Crystal record: KNaNbCl2Br4 (Cm)

KNaNbCl2Br4 was built from K2NbCl2Br4 (C2/m; itself a constructed crystal) by making a 1 + 1 superlattice of K and Na (001) planes (on the ordered crystal's own axes).

Method
Structure relaxed by r2SCAN in the program VASP. Relaxed separately: PBEsol (VASP) and the machine-learned potential SevenNet-0.

Computing times, on virtual CPUs of a shared Intel Xeon server
Method | k-points | One run
r2SCAN (VASP) | 7×7×7 | not given
r2SCAN (GPAW) | 7×7×7 | 8.7 min on 8 CPUs
PBEsol (VASP) | 7×7×7 | not given
MVS (VASP) | 7×7×7 | not given
SevenNet-0 | n/a | under 1 s on 1 CPU
PBEsol+DMFT (w2dynamics) | 6×6×6 | not given
One run is the wall time to compute the 9-atom cell from scratch, at fixed geometry with those k-points, plus any analysis of its bands, orbitals and charges, which differs between methods. DMFT's k-points and times are for primitive cells, which can have fewer atoms, and one run covers its bands and all the iterations of its loop.

A machine-learned potential finds that this structure, once disturbed, distorts and gains at least 16 meV per atom. The formation energy's elemental references include the Br2 molecule. The density of states is a broadened average over interpolated bands, and can be 20% or more from the value at the Fermi level itself. The k-mesh alone can make changes of about 3% in the density of states, so its trend here is hardly resolved.

Properties
Method | Formation energy (eV/atom) | Volume per atom (Å³) | Density of states within 0.4 eV of E_F (states/eV per atom)
r2SCAN | −1.594 | 29.48 | 0.79
PBEsol | −1.413 | 28.32 | 0.77
SevenNet-0 | −1.446 | 32.36 | n/a

It has no band gap in r2SCAN, and the states at the Fermi level are mainly Nb d. The hybrid HSE06 in the program VASP has no result, as it failed a test of convergence. Dynamical mean-field theory (PBEsol+DMFT in w2dynamics; U = 3.1 eV and J = 0.48 eV on Nb d; a static U of 3 eV on Br p and 4 eV on Cl p) describes the paramagnet at 600 K. Such results depend on U and J, and some true Mott insulators stay metals. The paramagnet is a bad metal, in which d electrons of Nb scatter too strongly to form quasiparticles, so it has no mass enhancement. It has unscreened d moments of up to 0.9 μB.

Stability
At 0 K, SevenNet-0 finds almost no stiffness against one strain.

Structure
data_KNaNbCl2Br4
_symmetry_space_group_name_H-M 'Cm'
_symmetry_Int_Tables_number 8
_cell_length_a 12.148
_cell_length_b 7.431
_cell_length_c 7.256
_cell_angle_alpha 90
_cell_angle_beta 125.89
_cell_angle_gamma 90
loop_
_atom_site_label
_atom_site_fract_x
_atom_site_fract_y
_atom_site_fract_z
Cl1 0.7688 0 0.8793
Cl2 0.2363 0 0.1585
Na1 0.7537 0 0.2742
K1 0.245 0 0.7454
Br1 0.4497 0.2626 0.6958
Br2 0.0484 0.2555 0.2775
Nb1 0.9999 0 0.9959